Relaxed point defects in Y2Ti3O8Cl2 (Pbcn)

Each is one defect in a periodic cell, named by the atoms that it adds and removes. Nearby atoms may have rearranged, and its site needn't be the most stable one. Unless it was free, the lattice is the bulk crystal's, which may come from another functional.

Cl in place of one Ti atom (Cl17O64Ti23Y16, charge -1), loosely relaxed in r2SCAN:
120
Lattice="0 0 -9.8684 0 -11.2032 0 -14.9211 0 0" pbc="T T T"
Cl -8.685 -6.708 -9.779
Y -10.023 -4.104 -9.79
Y -12.365 -9.661 -9.736
Cl -13.621 -0.987 -9.738
O -1.212 -6.226 -9.647
O -6.34 -0.519 -9.556
O -6.245 -9.054 -9.511
O -1.21 -3.305 -9.377
Ti -12.554 -6.484 -9.259
Ti -9.861 -0.915 -9.242
O -3.968 -10.827 -8.986
O -3.483 -5.205 -8.958
Cl -14.641 -3.732 -8.933
O -4.153 -2.308 -8.669
Ti -7.459 -10.118 -8.634
O -11.552 -7.875 -8.639
O -3.34 -7.895 -8.632
O -10.792 -2.301 -8.601
O -11.531 -5.108 -8.361
O -10.952 -10.823 -8.273
Ti -2.35 -6.473 -8.025
Ti -5.066 -0.915 -8.018
O -8.671 -9.057 -7.74
O -8.587 -0.523 -7.706
O -13.698 -6.222 -7.648
O -13.972 -3.215 -7.559
Y -2.545 -9.658 -7.521
Cl -6.235 -6.701 -7.49
Y -4.902 -4.109 -7.488
Cl -1.305 -0.996 -7.52
Cl -13.627 -10.081 -7.276
Y -9.965 -7.127 -7.311
Cl -8.785 -4.508 -7.325
Y -12.348 -1.421 -7.25
O -6.342 -10.693 -7.088
O -1.193 -7.819 -7.103
O -6.255 -2.162 -7.056
O -1.188 -5.252 -6.951
Ti -9.853 -10.291 -6.756
Ti -12.566 -4.775 -6.762
O -3.575 -5.977 -6.514
O -3.977 -0.399 -6.504
Ti -0.001 -6.695 -6.268
O -4.165 -8.89 -6.194
O -11.714 -3.29 -6.165
O -3.282 -3.301 -6.212
Ti -7.468 -1.109 -6.166
O -10.767 -8.887 -6.135
O -11.416 -5.96 -5.88
O -10.96 -0.371 -5.801
Ti -5.058 -10.297 -5.561
Ti -2.396 -4.753 -5.56
O -13.695 -7.782 -5.272
O -13.81 -5.107 -5.255
O -8.699 -2.16 -5.295
O -8.586 -10.698 -5.237
Y -2.505 -1.547 -5.066
Cl -1.279 -10.11 -5.028
Y -4.943 -7.084 -5.041
Cl -6.196 -4.472 -5.01
Cl -8.723 -6.703 -4.854
Y -10.049 -4.105 -4.858
Y -12.401 -9.694 -4.802
Cl -13.661 -1.088 -4.822
O -6.252 -9.058 -4.58
O -1.136 -6.152 -4.573
O -1.222 -3.474 -4.57
O -6.337 -0.534 -4.621
Ti -12.569 -6.575 -4.314
Ti -9.86 -0.918 -4.282
O -3.965 -10.824 -4.046
O -3.527 -5.262 -4.027
Ti -7.457 -10.114 -3.697
O -11.585 -7.94 -3.672
O -3.338 -7.93 -3.743
Ti 0 -4.543 -3.703
O -10.795 -2.323 -3.678
O -4.121 -2.318 -3.722
O -11.377 -5.273 -3.407
O -10.958 -10.832 -3.346
Ti -2.363 -6.552 -3.124
Ti -5.056 -0.916 -3.111
O -13.782 -6.171 -2.867
O -8.668 -9.061 -2.813
O -13.69 -3.48 -2.839
O -8.585 -0.536 -2.773
Y -2.524 -9.687 -2.602
Y -4.867 -4.107 -2.559
Cl -1.262 -1.104 -2.55
Cl -6.19 -6.7 -2.546
Cl -13.639 -10.113 -2.359
Y -9.972 -7.096 -2.374
Cl -8.726 -4.475 -2.397
Y -12.406 -1.545 -2.34
O -6.336 -10.694 -2.156
O -1.225 -7.79 -2.165
O -1.107 -5.104 -2.141
O -6.224 -2.158 -2.109
Ti -12.481 -4.771 -1.904
Ti -9.861 -10.299 -1.833
O -3.509 -5.967 -1.557
O -3.964 -0.372 -1.588
O -4.151 -8.885 -1.261
O -10.757 -8.891 -1.205
Ti -0.006 -6.746 -1.163
O -11.645 -3.311 -1.198
O -3.215 -3.302 -1.217
Ti -7.451 -1.109 -1.23
O -11.319 -5.982 -0.904
O -10.952 -0.394 -0.887
Ti -5.066 -10.285 -0.635
Ti -2.379 -4.795 -0.627
O -13.703 -5.322 -0.544
O -8.583 -10.689 -0.307
O -13.726 -7.843 -0.291
O -8.676 -2.158 -0.346
Cl -1.296 -10.087 -0.122
Y -4.924 -7.106 -0.074
Cl -6.166 -4.492 -0.087
Y -2.588 -1.428 -0.122

Cl in place of one Ti atom (Cl17O64Ti23Y16, charge -3), relaxed in r2SCAN:
120
Lattice="0 0 -9.8684 0 -11.2032 0 -14.9211 0 0" pbc="T T T"
Cl -8.7 -6.734 -9.763
Y -10.035 -4.13 -9.753
O -1.404 -3.279 -9.827
Y -12.387 -9.635 -9.719
O -1.249 -6.231 -9.68
Cl -13.562 -0.943 -9.726
O -6.344 -0.518 -9.57
O -6.253 -9.05 -9.536
Ti -12.602 -6.452 -9.197
Ti -9.844 -0.915 -9.241
O -3.992 -10.814 -8.999
O -3.491 -5.198 -8.993
O -3.325 -7.885 -8.656
O -4.189 -2.315 -8.692
Ti -7.46 -10.1 -8.637
O -11.596 -7.888 -8.618
Cl -14.898 -3.396 -8.615
O -10.73 -2.317 -8.581
O -10.929 -10.818 -8.275
O -11.425 -5.205 -8.279
Ti -2.321 -6.448 -8.077
Ti -5.075 -0.913 -8.035
O -8.669 -9.05 -7.734
O -8.577 -0.519 -7.705
Y -2.536 -9.633 -7.556
O -13.671 -6.227 -7.592
Cl -6.218 -6.73 -7.512
Y -4.883 -4.127 -7.52
Cl -1.361 -0.941 -7.55
O -13.517 -3.282 -7.446
Y -10.045 -7.086 -7.293
Cl -8.722 -4.517 -7.31
Cl -13.612 -10.111 -7.246
Y -12.283 -1.488 -7.207
O -6.342 -10.681 -7.101
O -1.17 -7.827 -7.13
O -6.262 -2.157 -7.061
O -1.193 -5.296 -6.936
Ti -9.85 -10.28 -6.756
Ti -12.529 -4.675 -6.731
O -3.585 -5.973 -6.55
O -4.005 -0.418 -6.513
Ti -14.914 -6.703 -6.251
O -4.157 -8.899 -6.217
O -3.272 -3.319 -6.246
Ti -7.468 -1.102 -6.171
O -10.777 -8.892 -6.124
O -11.486 -3.32 -6.064
O -11.374 -5.999 -5.789
O -10.929 -0.372 -5.783
Ti -5.056 -10.3 -5.571
Ti -2.396 -4.781 -5.562
O -8.667 -2.157 -5.268
O -8.578 -10.685 -5.236
O -13.695 -7.786 -5.228
O -13.78 -5.104 -5.223
Y -4.912 -7.091 -5.069
Cl -6.233 -4.494 -5.059
Y -2.525 -1.57 -5.103
Cl -1.276 -10.107 -5.049
Y -12.4 -9.683 -4.78
Cl -8.701 -6.747 -4.837
Y -9.973 -4.163 -4.79
Cl -13.624 -1.097 -4.792
O -6.25 -9.058 -4.599
O -1.138 -6.144 -4.569
O -1.226 -3.475 -4.585
O -6.34 -0.521 -4.632
Ti -12.535 -6.555 -4.314
Ti -9.853 -0.934 -4.271
O -3.967 -10.828 -4.067
O -3.562 -5.287 -4.074
O -3.337 -7.944 -3.762
O -4.176 -2.329 -3.796
Ti -7.461 -10.102 -3.702
Ti -0.001 -4.546 -3.703
O -11.586 -7.947 -3.641
O -10.742 -2.331 -3.61
O -10.954 -10.831 -3.339
O -11.358 -5.289 -3.333
Ti -2.394 -6.55 -3.081
Ti -5.067 -0.933 -3.135
O -8.672 -9.059 -2.803
O -13.781 -6.147 -2.835
O -13.693 -3.477 -2.82
O -8.581 -0.522 -2.774
Y -2.521 -9.68 -2.626
Cl -6.221 -6.745 -2.57
Y -4.946 -4.164 -2.616
Cl -1.296 -1.093 -2.617
Cl -13.645 -10.107 -2.357
Y -10.009 -7.093 -2.336
Cl -8.688 -4.498 -2.347
Y -12.396 -1.573 -2.305
O -6.345 -10.684 -2.17
O -1.228 -7.784 -2.173
O -1.138 -5.103 -2.181
O -6.256 -2.157 -2.144
Ti -9.866 -10.301 -1.834
Ti -12.524 -4.781 -1.842
O -3.548 -5.995 -1.618
O -3.992 -0.369 -1.623
O -4.146 -8.889 -1.281
O -3.439 -3.317 -1.346
O -10.767 -8.901 -1.189
O -11.645 -3.32 -1.16
Ti -7.451 -1.102 -1.237
Ti -0.012 -6.704 -1.15
O -11.335 -5.975 -0.855
O -10.917 -0.42 -0.893
Ti -2.378 -4.653 -0.667
Ti -5.07 -10.278 -0.649
O -13.726 -5.296 -0.469
O -8.66 -2.157 -0.351
O -8.581 -10.682 -0.305
O -13.753 -7.828 -0.271
Cl -1.309 -10.108 -0.16
Y -2.632 -1.493 -0.201
Y -4.873 -7.08 -0.115
Cl -6.2 -4.514 -0.094

Cl in place of one Ti atom (Cl17O64Ti23Y16, charge -5), loosely relaxed in r2SCAN:
120
Lattice="0 0 -9.8684 0 -11.2032 0 -14.9211 0 0" pbc="T T T"
Cl -8.628 -6.756 -9.802
Y -9.963 -4.19 -9.794
Cl -13.63 -1.006 -9.772
Y -12.411 -9.439 -9.706
O -6.321 -0.503 -9.561
O -6.225 -9.037 -9.534
O -1.19 -6.028 -9.467
O -1.251 -3.429 -9.503
Ti -9.846 -0.984 -9.277
Cl -14.786 -8.395 -8.958
O -3.582 -5.205 -8.962
O -3.988 -10.775 -8.948
O -3.259 -7.874 -8.691
Ti -14.862 -4.545 -8.651
O -4.184 -2.31 -8.657
Ti -7.462 -10.078 -8.623
O -10.685 -2.409 -8.615
O -11.137 -11.054 -8.454
O -11.064 -8.586 -8.284
O -11.241 -5.286 -8.271
Ti -2.424 -6.404 -7.958
Ti -5.079 -0.889 -8.017
O -13.631 -3.432 -7.874
O -8.577 -8.988 -7.701
O -8.658 -0.397 -7.732
Y -2.464 -9.587 -7.565
O -13.912 -5.98 -7.563
Cl -6.184 -6.73 -7.48
Y -4.953 -4.084 -7.492
Cl -1.274 -1.048 -7.526
Y -10.042 -6.994 -7.292
Cl -8.61 -4.455 -7.325
Y -12.336 -1.562 -7.317
Ti -10.172 -9.978 -7.165
O -6.316 -10.641 -7.1
Cl -13.521 -10.265 -7.075
O -6.285 -2.091 -7.066
O -1.231 -4.993 -7.038
Ti -12.415 -4.797 -7.003
O -1.421 -7.605 -6.804
O -3.608 -5.882 -6.491
O -3.963 -0.384 -6.512
O -4.098 -8.879 -6.216
O -11.596 -3.327 -6.197
O -3.373 -3.241 -6.181
Ti -7.525 -0.99 -6.187
Ti -0.02 -6.571 -6.087
O -10.654 -8.826 -5.87
O -10.934 -0.257 -5.929
O -11.46 -5.991 -5.836
Ti -5.031 -10.273 -5.569
Ti -2.432 -4.633 -5.492
O -13.741 -7.697 -5.254
O -8.693 -2.096 -5.349
O -8.505 -10.672 -5.202
O -13.849 -5.019 -5.178
Cl -1.242 -10.114 -5.06
Y -2.534 -1.494 -5.069
Y -4.854 -7.081 -5.017
Cl -6.208 -4.467 -5.017
Cl -8.733 -6.639 -4.842
Y -10.061 -4.028 -4.845
Cl -13.601 -1.212 -4.827
Y -12.352 -9.607 -4.735
O -6.184 -9.035 -4.588
O -1.172 -6.031 -4.552
O -1.268 -3.393 -4.59
O -6.282 -0.508 -4.644
Ti -9.905 -0.769 -4.449
Ti -12.579 -6.392 -4.271
O -3.927 -10.812 -4.052
O -3.543 -5.229 -4.005
Ti -7.455 -10.102 -3.719
O -3.261 -7.89 -3.731
O -4.139 -2.309 -3.736
O -10.751 -2.219 -3.734
O -11.68 -7.815 -3.588
Ti -14.886 -4.42 -3.632
O -10.919 -10.743 -3.393
O -11.453 -5.115 -3.42
Ti -5.058 -0.904 -3.107
Ti -2.297 -6.508 -3.012
O -8.632 -9.035 -2.809
O -13.832 -5.977 -2.8
O -8.539 -0.499 -2.792
O -13.718 -3.379 -2.749
Y -2.518 -9.667 -2.632
Cl -6.177 -6.704 -2.564
Y -4.907 -4.103 -2.578
Cl -1.315 -1.155 -2.642
Cl -13.666 -10.229 -2.398
Y -10.005 -7.095 -2.361
Cl -8.674 -4.442 -2.439
Y -12.362 -1.569 -2.35
O -6.301 -10.681 -2.16
O -1.168 -7.735 -2.087
O -1.198 -4.994 -2.147
O -6.228 -2.151 -2.144
Ti -9.827 -10.318 -1.837
Ti -12.465 -4.796 -1.692
O -3.983 -0.407 -1.575
O -3.498 -6.003 -1.544
O -4.132 -8.891 -1.283
O -3.355 -3.316 -1.259
Ti -7.451 -1.075 -1.266
O -10.713 -8.914 -1.205
Ti -14.664 -6.822 -1.051
O -11.63 -3.284 -1.143
O -13.18 -7.681 -1.043
O -11.138 -5.804 -0.999
O -10.817 -0.528 -1.015
Ti -5.046 -10.295 -0.624
Ti -2.352 -4.705 -0.614
O -8.593 -2.176 -0.368
O -8.565 -10.676 -0.31
Cl -1.461 -10.381 -0.283
O -13.875 -5.096 -0.331
Y -4.883 -7.099 -0.102
Cl -6.213 -4.493 -0.104
Y -2.577 -1.601 -0.127

Cl in place of one Ti atom (Cl17O64Ti23Y16, charge -2, atomic moments summing to 0.9 μB), loosely relaxed in r2SCAN:
120
Lattice="0 0 -9.8684 0 -11.2032 0 -14.9211 0 0" pbc="T T T"
Cl -8.697 -6.732 -9.771
Y -10.016 -4.13 -9.759
O -1.298 -3.269 -9.786
Y -12.389 -9.663 -9.717
O -1.235 -6.21 -9.668
Cl -13.612 -1.059 -9.722
O -6.344 -0.514 -9.57
O -6.254 -9.047 -9.532
Ti -12.592 -6.467 -9.214
Ti -9.85 -0.918 -9.242
O -3.984 -10.813 -9.003
O -3.468 -5.175 -8.987
O -3.327 -7.879 -8.66
O -4.169 -2.305 -8.691
Ti -7.463 -10.103 -8.638
O -11.599 -7.902 -8.627
O -10.735 -2.323 -8.583
Cl -0.116 -3.537 -8.477
O -10.945 -10.833 -8.268
O -11.421 -5.216 -8.287
Ti -2.326 -6.457 -8.069
Ti -5.071 -0.908 -8.035
O -8.678 -9.054 -7.739
O -8.581 -0.52 -7.706
Y -2.544 -9.637 -7.55
O -13.678 -6.222 -7.606
O -13.559 -3.303 -7.558
Cl -1.346 -0.95 -7.55
Cl -6.214 -6.718 -7.512
Y -4.893 -4.114 -7.518
Cl -13.622 -10.118 -7.262
Y -10.026 -7.103 -7.308
Cl -8.731 -4.517 -7.306
Y -12.287 -1.478 -7.221
O -6.343 -10.681 -7.101
O -1.18 -7.816 -7.121
O -6.255 -2.153 -7.063
O -1.19 -5.276 -6.937
Ti -9.853 -10.285 -6.754
Ti -12.512 -4.729 -6.741
O -3.576 -5.968 -6.544
O -3.996 -0.403 -6.516
O -4.162 -8.89 -6.214
Ti -14.908 -6.71 -6.245
O -3.274 -3.307 -6.241
Ti -7.468 -1.103 -6.173
O -10.781 -8.895 -6.127
O -11.545 -3.326 -6.093
O -11.388 -6.001 -5.81
O -10.939 -0.377 -5.785
Ti -5.061 -10.293 -5.571
Ti -2.407 -4.765 -5.555
O -8.674 -2.158 -5.277
O -8.583 -10.688 -5.236
O -13.698 -7.787 -5.237
O -13.781 -5.102 -5.24
Y -4.921 -7.084 -5.066
Y -2.527 -1.55 -5.092
Cl -1.274 -10.102 -5.044
Cl -6.218 -4.486 -5.046
Y -12.402 -9.694 -4.786
Cl -8.714 -6.737 -4.839
Y -9.982 -4.149 -4.803
Cl -13.636 -1.105 -4.807
O -6.252 -9.054 -4.593
O -1.132 -6.144 -4.578
O -1.219 -3.468 -4.59
O -6.34 -0.52 -4.632
Ti -12.542 -6.559 -4.299
Ti -9.851 -0.932 -4.272
O -3.965 -10.823 -4.066
O -3.549 -5.273 -4.058
O -3.331 -7.933 -3.76
O -4.162 -2.32 -3.776
Ti -7.464 -10.1 -3.702
Ti -14.917 -4.533 -3.708
O -11.595 -7.95 -3.642
O -10.753 -2.334 -3.63
O -10.96 -10.837 -3.338
O -11.366 -5.288 -3.349
Ti -2.372 -6.55 -3.099
Ti -5.068 -0.921 -3.132
O -8.679 -9.06 -2.802
O -13.783 -6.148 -2.832
O -13.687 -3.475 -2.828
O -8.585 -0.526 -2.772
Y -2.524 -9.677 -2.619
Cl -6.199 -6.723 -2.569
Y -4.926 -4.136 -2.602
Cl -1.291 -1.091 -2.606
Cl -8.697 -4.499 -2.36
Cl -13.642 -10.134 -2.342
Y -10 -7.097 -2.34
Y -12.394 -1.568 -2.315
O -6.345 -10.683 -2.169
O -1.221 -7.774 -2.166
O -1.129 -5.093 -2.182
O -6.245 -2.153 -2.135
Ti -9.872 -10.301 -1.831
Ti -12.515 -4.772 -1.842
O -3.519 -5.977 -1.596
O -3.985 -0.363 -1.618
O -4.151 -8.881 -1.28
O -3.365 -3.305 -1.315
O -10.775 -8.902 -1.189
Ti 0 -6.695 -1.154
O -11.629 -3.32 -1.171
Ti -7.453 -1.102 -1.236
O -11.34 -5.981 -0.864
O -10.949 -0.405 -0.878
Ti -5.074 -10.273 -0.65
Ti -2.378 -4.695 -0.67
O -13.724 -5.268 -0.46
O -8.666 -2.157 -0.354
O -8.588 -10.686 -0.305
O -13.745 -7.822 -0.287
Cl -1.297 -10.095 -0.155
Y -2.619 -1.454 -0.187
Y -4.895 -7.084 -0.109
Cl -6.181 -4.504 -0.1

Cl in place of one Ti atom (Cl17O64Ti23Y16, charge -4, atomic moments summing to 0.8 μB), loosely relaxed in r2SCAN:
120
Lattice="0 0 -9.8684 0 -11.2032 0 -14.9211 0 0" pbc="T T T"
Y -12.272 -9.619 -9.761
Cl -8.623 -6.754 -9.806
Y -9.955 -4.191 -9.796
Cl -13.647 -1.047 -9.776
O -6.324 -0.511 -9.558
O -6.226 -9.041 -9.524
O -1.192 -6.056 -9.495
O -1.264 -3.439 -9.486
Ti -9.849 -0.991 -9.265
Cl -14.45 -8.221 -9.098
O -3.984 -10.792 -8.955
O -3.571 -5.214 -8.958
O -3.293 -7.893 -8.671
O -4.172 -2.311 -8.658
Ti -7.463 -10.084 -8.615
Ti -14.857 -4.536 -8.643
O -10.699 -2.412 -8.621
O -11.146 -11.09 -8.398
O -11.012 -8.637 -8.317
O -11.242 -5.287 -8.279
Ti -2.421 -6.451 -7.962
Ti -5.079 -0.898 -8.019
O -13.639 -3.428 -7.859
O -8.554 -8.993 -7.677
O -8.659 -0.411 -7.735
Y -2.533 -9.645 -7.521
Cl -6.188 -6.715 -7.481
O -13.905 -5.965 -7.546
Y -4.956 -4.083 -7.491
Cl -1.276 -1.078 -7.5
Y -10.04 -7.003 -7.312
Cl -8.612 -4.444 -7.331
Y -12.356 -1.555 -7.3
O -6.316 -10.655 -7.095
Cl -13.588 -10.22 -7.122
Ti -10.159 -9.979 -7.146
O -6.276 -2.097 -7.059
O -1.232 -5.022 -7.04
Ti -12.405 -4.789 -7.009
O -1.314 -7.68 -6.94
O -3.579 -5.932 -6.484
O -3.95 -0.367 -6.513
O -4.125 -8.876 -6.199
O -11.597 -3.322 -6.194
O -3.365 -3.258 -6.179
Ti -7.525 -0.999 -6.186
Ti -0.01 -6.592 -6.091
O -10.668 -8.812 -5.881
O -10.961 -0.238 -5.906
O -11.458 -5.996 -5.844
Ti -5.045 -10.284 -5.555
Ti -2.423 -4.652 -5.51
O -8.7 -2.094 -5.346
O -8.511 -10.675 -5.209
O -13.73 -7.702 -5.249
O -13.851 -5.031 -5.157
Y -2.531 -1.501 -5.051
Cl -1.26 -10.1 -5.035
Y -4.895 -7.089 -5.018
Cl -6.204 -4.466 -5.014
Cl -8.728 -6.635 -4.864
Y -12.363 -9.616 -4.753
Y -10.048 -4.016 -4.85
Cl -13.618 -1.192 -4.832
O -6.196 -9.037 -4.586
O -1.186 -6.071 -4.564
O -1.273 -3.415 -4.56
O -6.286 -0.511 -4.636
Ti -9.913 -0.763 -4.444
Ti -12.545 -6.399 -4.285
O -3.931 -10.815 -4.044
O -3.548 -5.228 -4.01
Ti -7.457 -10.108 -3.726
O -3.294 -7.901 -3.723
O -4.139 -2.308 -3.729
O -10.756 -2.211 -3.729
O -11.667 -7.818 -3.585
Ti -14.88 -4.434 -3.642
O -10.916 -10.734 -3.387
O -11.453 -5.108 -3.427
Ti -5.052 -0.9 -3.097
Ti -2.361 -6.5 -3.035
O -8.618 -9.026 -2.82
O -13.814 -6.009 -2.773
O -13.722 -3.388 -2.758
O -8.548 -0.491 -2.786
Y -2.524 -9.672 -2.594
Cl -6.197 -6.704 -2.558
Y -4.916 -4.098 -2.571
Cl -1.303 -1.122 -2.601
Cl -13.657 -10.23 -2.401
Y -9.968 -7.073 -2.381
Cl -8.672 -4.438 -2.443
Y -12.371 -1.563 -2.356
O -6.301 -10.684 -2.153
O -1.221 -7.728 -2.069
O -1.154 -5.074 -2.104
O -6.229 -2.146 -2.134
Ti -9.805 -10.299 -1.85
Ti -12.457 -4.782 -1.692
O -3.528 -5.976 -1.55
O -3.962 -0.388 -1.57
O -4.141 -8.885 -1.271
O -3.334 -3.296 -1.265
Ti -7.452 -1.072 -1.263
O -10.693 -8.878 -1.236
O -11.612 -3.275 -1.157
O -13.299 -7.706 -1.083
Ti -14.82 -6.673 -1.146
O -11.157 -5.818 -1.006
O -10.881 -0.426 -0.969
Ti -5.056 -10.291 -0.622
Ti -2.387 -4.692 -0.585
O -8.623 -2.166 -0.384
O -8.571 -10.673 -0.305
O -13.888 -5.053 -0.334
Cl -1.405 -10.277 -0.183
Y -4.907 -7.097 -0.096
Cl -6.211 -4.479 -0.098
Y -2.552 -1.563 -0.112

Y in place of one O atom (Cl16O63Ti24Y17, charge +1), loosely relaxed in r2SCAN:
120
Lattice="0 0 -9.8684 0 -11.2032 0 -14.9211 0 0" pbc="T T T"
Y -12.23 -9.678 -9.769
Cl -8.691 -6.692 -9.763
Y -9.947 -4.071 -9.766
Cl -13.62 -1.105 -9.74
O -6.353 -0.527 -9.552
O -6.215 -9.066 -9.5
O -1.076 -6.148 -9.483
O -1.255 -3.48 -9.515
Ti -12.382 -6.465 -9.386
Ti -9.862 -0.896 -9.223
Y -0.461 -8.199 -9.076
O -3.986 -10.854 -8.977
O -3.647 -5.255 -8.936
O -3.024 -7.957 -8.745
Ti -7.468 -10.094 -8.629
O -11.54 -7.868 -8.613
Ti -14.88 -4.471 -8.612
O -10.757 -2.305 -8.588
O -4.21 -2.349 -8.646
O -11.431 -5.206 -8.295
O -11 -10.837 -8.242
Ti -2.452 -6.36 -7.97
Ti -5.106 -0.935 -8.034
O -8.684 -9.045 -7.741
O -13.675 -3.474 -7.71
O -8.609 -0.5 -7.707
Cl -13.8 -9.878 -7.502
Cl -6.183 -6.748 -7.472
Y -5.031 -4.11 -7.486
Cl -1.305 -1.119 -7.504
Y -2.719 -9.817 -7.422
Y -9.953 -7.089 -7.291
Cl -8.699 -4.479 -7.314
Y -12.365 -1.507 -7.274
O -6.362 -10.69 -7.081
O -1.107 -5.124 -7.067
O -1.104 -7.775 -7.03
O -6.29 -2.153 -7.045
Ti -9.872 -10.271 -6.748
Ti -12.443 -4.674 -6.749
O -3.998 -0.376 -6.507
O -3.52 -6.007 -6.423
O -4.225 -8.891 -6.202
O -3.369 -3.32 -6.187
Ti -7.493 -1.083 -6.166
O -10.784 -8.863 -6.127
O -11.57 -3.246 -6.119
Ti -0.024 -6.669 -5.997
O -11.345 -5.951 -5.83
O -10.987 -0.342 -5.797
Ti -5.131 -10.306 -5.536
Ti -2.448 -4.691 -5.495
O -13.776 -5.102 -5.329
O -8.698 -2.128 -5.267
O -8.602 -10.668 -5.237
O -13.64 -7.744 -5.241
Cl -1.296 -10.101 -5.057
Y -2.546 -1.539 -5.067
Y -4.968 -7.105 -5.001
Cl -6.217 -4.508 -4.994
Cl -13.672 -0.975 -4.891
Y -12.363 -9.635 -4.767
Cl -8.668 -6.702 -4.85
Y -9.925 -4.059 -4.818
O -1.194 -3.42 -4.677
O -6.256 -9.049 -4.557
O -1.137 -6.096 -4.562
O -6.358 -0.518 -4.62
Ti -12.446 -6.473 -4.308
Ti -9.888 -0.883 -4.293
O -3.987 -10.828 -4.053
O -3.519 -5.22 -3.974
Ti -7.47 -10.117 -3.686
O -3.301 -7.928 -3.742
Ti -14.893 -4.433 -3.733
O -10.792 -2.278 -3.659
O -4.165 -2.33 -3.735
O -11.538 -7.865 -3.638
O -11.351 -5.142 -3.398
O -10.969 -10.787 -3.329
Ti -5.072 -0.937 -3.099
Ti -2.422 -6.535 -3.039
O -13.701 -5.996 -2.862
O -8.644 -9.029 -2.812
O -13.662 -3.361 -2.842
O -8.596 -0.497 -2.77
Y -2.57 -9.738 -2.64
Cl -1.289 -1.149 -2.622
Cl -6.182 -6.735 -2.504
Y -4.959 -4.103 -2.522
Y -9.87 -7.068 -2.373
Cl -8.665 -4.457 -2.386
Cl -13.655 -10.057 -2.324
O -1.148 -4.977 -2.25
Y -12.403 -1.44 -2.342
O -6.341 -10.693 -2.147
O -6.264 -2.155 -2.118
O -1.201 -7.702 -2.002
Ti -12.445 -4.591 -1.905
Ti -9.827 -10.266 -1.836
O -3.972 -0.412 -1.59
O -3.466 -6.085 -1.511
Ti -0.013 -6.373 -1.37
O -4.125 -8.931 -1.261
O -3.353 -3.373 -1.251
O -10.691 -8.829 -1.208
O -11.562 -3.209 -1.202
Ti -7.467 -1.092 -1.232
O -11.299 -5.876 -0.956
O -10.96 -0.309 -0.863
Ti -5.066 -10.321 -0.64
Ti -2.369 -4.787 -0.56
O -8.582 -10.67 -0.3
O -13.622 -7.723 -0.334
O -13.746 -5.027 -0.332
O -8.695 -2.131 -0.347
Cl -1.317 -10.368 -0.199
Y -4.881 -7.152 -0.075
Cl -6.25 -4.502 -0.073
Y -2.61 -1.657 -0.145
